Relaxed structures: Pm-3m ScF3(100) on Pnma CsPbBr3(010)

4 cells of ScF3(100) on 1 of CsPbBr3(010), with [010] along [001]; the film is strained by +4.5% and −1.6% in the plane and +0.0% along its normal. The learned potential PET-MAD placed the film on the substrate, for up to three pairs of terminations. DFT then relaxed up to 6 Å on each side of the interface, with the rest of the substrate held and the rest of the film rigid, and the same atoms of each slab alone.

The interface (24 Br, 8 Cs, 60 F, 8 Pb and 20 Sc atoms), relaxed in r2SCAN+rVV10:
120
Lattice="7.9385 0 0 0 8.429 0 0 0 56" pbc="T T F"
Br 1.505 2.503 7.189
Br 2.477 6.724 7.189
Pb 3.928 4.142 7.411
Pb 0.044 8.354 7.411
Br 5.606 1.722 7.97
Br 6.309 5.936 7.976
Br 0.515 0.004 10.237
Br 3.457 4.221 10.241
Cs 7.768 3.653 10.288
Cs 4.153 7.87 10.286
Br 5.476 1.653 12.834
Br 6.432 5.868 12.834
Pb 0 0 13.242
Pb 3.969 4.215 13.242
Br 1.507 2.561 13.65
Br 2.463 6.776 13.65
Cs 3.791 0.582 16.181
Br 4.482 4.184 16.181
Cs 0.179 4.796 16.181
Br 7.426 8.398 16.181
Br 1.507 2.561 18.712
Br 2.463 6.776 18.712
Pb 0 0 19.12
Pb 3.969 4.215 19.12
Br 5.476 1.653 19.529
Br 6.432 5.868 19.529
Br 0.513 0.031 22.059
Cs 7.76 3.633 22.059
Br 3.457 4.245 22.059
Cs 4.148 7.847 22.059
Br 6.305 5.944 24.403
Br 5.541 1.676 24.515
Pb 3.967 4.162 24.997
Pb 0.016 8.386 25.006
Br 1.494 2.525 25.126
Br 2.406 6.668 25.121
Cs 7.811 4.769 27.471
Cs 3.591 0.634 27.559
Br 4.494 3.903 28.08
Br 0.288 8.14 28.139
F 1.401 2.88 28.85
F 5.229 7.16 28.825
F 6.961 3.257 30.394
F 2.942 7.483 30.399
F 4.922 1.167 30.492
F 0.959 5.369 30.469
Sc 1.04 3.136 30.694
Sc 4.975 3.24 30.723
Sc 0.961 7.44 30.727
Sc 4.969 7.37 30.685
F 1.014 1.075 30.942
F 4.985 5.299 30.919
F 3.018 3.248 31.021
F 6.944 7.435 31.035
F 5.151 3.115 32.694
F 0.871 3.288 32.717
F 1.152 7.312 32.696
F 4.809 7.501 32.718
F 1.001 1.092 34.709
F 4.971 1.092 34.709
Sc 1.001 3.199 34.709
F 2.986 3.199 34.709
Sc 4.971 3.199 34.709
F 6.955 3.199 34.709
F 1.001 5.307 34.709
F 4.971 5.307 34.709
Sc 1.001 7.414 34.709
F 2.986 7.414 34.709
Sc 4.971 7.414 34.709
F 6.955 7.414 34.709
F 1.001 3.199 36.724
F 4.971 3.199 36.724
F 1.001 7.414 36.724
F 4.971 7.414 36.724
F 1.001 1.092 38.74
F 4.971 1.092 38.74
Sc 1.001 3.199 38.74
F 2.986 3.199 38.74
Sc 4.971 3.199 38.74
F 6.955 3.199 38.74
F 1.001 5.307 38.74
F 4.971 5.307 38.74
Sc 1.001 7.414 38.74
F 2.986 7.414 38.74
Sc 4.971 7.414 38.74
F 6.955 7.414 38.74
F 1.001 3.199 40.755
F 4.971 3.199 40.755
F 1.001 7.414 40.755
F 4.971 7.414 40.755
F 1.001 1.092 42.77
F 4.971 1.092 42.77
Sc 1.001 3.199 42.77
F 2.986 3.199 42.77
Sc 4.971 3.199 42.77
F 6.955 3.199 42.77
F 1.001 5.307 42.77
F 4.971 5.307 42.77
Sc 1.001 7.414 42.77
F 2.986 7.414 42.77
Sc 4.971 7.414 42.77
F 6.955 7.414 42.77
F 1.008 3.208 44.761
F 4.964 3.202 44.788
F 0.995 7.416 44.788
F 4.977 7.422 44.761
Sc 1.001 3.194 46.685
Sc 4.971 7.409 46.685
F 0.996 1.165 46.834
F 4.965 5.38 46.834
F 4.971 1.015 46.853
F 2.941 3.189 46.942
F 6.998 3.202 46.915
F 1.002 5.23 46.853
F 3.029 7.416 46.915
F 6.91 7.404 46.942
Sc 4.97 3.195 46.962
Sc 1.001 7.409 46.962
F 4.985 3.24 48.788
F 1.016 7.454 48.788

The strained slab of Pm-3m ScF3(100) alone (60 F and 20 Sc atoms), relaxed in r2SCAN+rVV10:
80
Lattice="7.9385 0 0 0 8.429 0 0 0 33.6" pbc="T T F"
F 1.133 3.196 6.782
F 5.09 7.411 6.78
F 6.888 3.19 8.528
F 2.918 7.404 8.534
Sc 0.978 3.187 8.607
Sc 4.946 7.404 8.606
F 0.964 1.008 8.695
F 4.936 1.156 8.7
F 4.934 5.224 8.694
F 0.966 5.369 8.701
F 2.999 3.188 8.78
Sc 4.951 3.189 8.841
Sc 0.981 7.402 8.841
F 6.967 7.403 8.768
F 0.946 3.189 10.745
F 4.918 7.404 10.744
F 5.045 3.193 10.765
F 1.069 7.407 10.765
F 0.994 1.081 12.761
F 4.964 1.081 12.761
Sc 0.994 3.189 12.761
F 2.979 3.189 12.761
Sc 4.964 3.189 12.761
F 6.948 3.189 12.761
F 0.994 5.296 12.761
F 4.964 5.296 12.761
Sc 0.994 7.403 12.761
F 2.979 7.403 12.761
Sc 4.964 7.403 12.761
F 6.948 7.403 12.761
F 0.994 3.189 14.777
F 4.964 3.189 14.777
F 0.994 7.403 14.777
F 4.964 7.403 14.777
F 0.994 1.081 16.792
F 4.964 1.081 16.792
Sc 0.994 3.189 16.792
F 2.979 3.189 16.792
Sc 4.964 3.189 16.792
F 6.948 3.189 16.792
F 0.994 5.296 16.792
F 4.964 5.296 16.792
Sc 0.994 7.403 16.792
F 2.979 7.403 16.792
Sc 4.964 7.403 16.792
F 6.948 7.403 16.792
F 0.994 3.189 18.808
F 4.964 3.189 18.808
F 0.994 7.403 18.808
F 4.964 7.403 18.808
F 0.994 1.081 20.823
F 4.964 1.081 20.823
Sc 0.994 3.189 20.823
F 2.979 3.189 20.823
Sc 4.964 3.189 20.823
F 6.948 3.189 20.823
F 0.994 5.296 20.823
F 4.964 5.296 20.823
Sc 0.994 7.403 20.823
F 2.979 7.403 20.823
Sc 4.964 7.403 20.823
F 6.948 7.403 20.823
F 1.001 3.197 22.814
F 4.957 3.191 22.84
F 0.988 7.406 22.84
F 4.97 7.412 22.814
Sc 0.994 3.183 24.737
Sc 4.963 7.398 24.737
F 4.964 1.005 24.906
F 0.989 1.155 24.887
F 0.995 5.219 24.906
F 4.958 5.369 24.887
F 2.934 3.179 24.995
Sc 4.963 3.184 25.014
F 6.991 3.191 24.967
Sc 0.994 7.399 25.014
F 3.022 7.405 24.967
F 6.904 7.393 24.995
F 4.978 3.229 26.84
F 1.009 7.444 26.84

The interface (24 Br, 8 Cs, 60 F, 8 Pb and 20 Sc atoms), relaxed in r2SCAN+rVV10:
120
Lattice="7.9385 0 0 0 8.429 0 0 0 56" pbc="T T F"
Br 0.334 0.029 6.624
Br 3.622 4.257 6.628
Cs 7.91 3.66 6.911
Cs 4.011 7.874 6.911
Br 5.485 1.664 9.23
Br 6.424 5.88 9.233
Pb 0.011 8.424 9.547
Pb 3.96 4.213 9.551
Br 1.503 2.573 10.02
Br 2.468 6.785 10.02
Cs 3.791 0.582 12.582
Br 4.482 4.184 12.582
Cs 0.179 4.796 12.582
Br 7.426 8.398 12.582
Br 1.507 2.561 15.113
Br 2.463 6.776 15.113
Pb 0 0 15.522
Pb 3.969 4.215 15.522
Br 5.476 1.653 15.93
Br 6.432 5.868 15.93
Br 0.513 0.031 18.461
Cs 7.76 3.633 18.461
Br 3.457 4.245 18.461
Cs 4.148 7.847 18.461
Br 5.476 1.653 20.992
Br 6.432 5.868 20.992
Pb 0 0 21.4
Pb 3.969 4.215 21.4
Br 1.507 2.561 21.808
Br 2.463 6.776 21.808
Cs 4.015 0.589 24.218
Cs 0.198 4.75 24.252
Br 4.057 4.266 24.376
Br 7.534 8.278 24.393
Br 2.334 6.762 26.462
Br 6.367 2.56 26.557
Pb 0.445 0.232 27.404
Pb 4.465 4.483 27.423
Br 2.109 2.916 28.477
Br 6.049 7.141 28.487
F 1.427 7.737 29.338
F 5.404 3.544 29.359
F 7.745 3.24 31.027
F 3.772 7.455 31.024
F 5.773 1.119 31.14
F 1.805 5.333 31.133
Sc 1.789 3.232 31.235
Sc 5.745 3.247 31.228
Sc 5.753 7.447 31.244
Sc 1.771 7.464 31.216
F 1.772 1.172 31.335
F 5.742 5.391 31.351
F 3.751 3.225 31.472
F 7.716 7.443 31.461
F 5.84 3.239 33.244
F 1.651 3.314 33.22
F 1.864 7.453 33.238
F 5.618 7.535 33.224
F 1.761 1.172 35.236
F 5.73 1.172 35.236
Sc 1.761 3.28 35.236
F 3.745 3.28 35.236
Sc 5.73 3.28 35.236
F 7.714 3.28 35.236
F 1.761 5.387 35.236
F 5.73 5.387 35.236
Sc 1.761 7.494 35.236
F 3.745 7.494 35.236
Sc 5.73 7.494 35.236
F 7.714 7.494 35.236
F 1.761 3.28 37.251
F 5.73 3.28 37.251
F 1.761 7.494 37.251
F 5.73 7.494 37.251
F 1.761 1.172 39.266
F 5.73 1.172 39.266
Sc 1.761 3.28 39.266
F 3.745 3.28 39.266
Sc 5.73 3.28 39.266
F 7.714 3.28 39.266
F 1.761 5.387 39.266
F 5.73 5.387 39.266
Sc 1.761 7.494 39.266
F 3.745 7.494 39.266
Sc 5.73 7.494 39.266
F 7.714 7.494 39.266
F 1.761 3.28 41.281
F 5.73 3.28 41.281
F 1.761 7.494 41.281
F 5.73 7.494 41.281
F 1.761 1.172 43.297
F 5.73 1.172 43.297
Sc 1.761 3.28 43.297
F 3.745 3.28 43.297
Sc 5.73 3.28 43.297
F 7.714 3.28 43.297
F 1.761 5.387 43.297
F 5.73 5.387 43.297
Sc 1.761 7.494 43.297
F 3.745 7.494 43.297
Sc 5.73 7.494 43.297
F 7.714 7.494 43.297
F 1.754 3.282 45.314
F 5.736 3.288 45.287
F 1.767 7.503 45.287
F 5.723 7.497 45.314
Sc 5.73 3.274 47.211
Sc 1.76 7.489 47.211
F 1.761 1.096 47.38
F 5.724 1.245 47.361
F 3.788 3.282 47.441
F 5.73 5.31 47.38
F 1.755 5.46 47.361
F 7.757 7.496 47.441
Sc 1.76 3.275 47.488
F 7.67 3.27 47.469
F 3.7 7.484 47.469
Sc 5.729 7.489 47.488
F 1.775 3.32 49.314
F 5.744 7.535 49.314
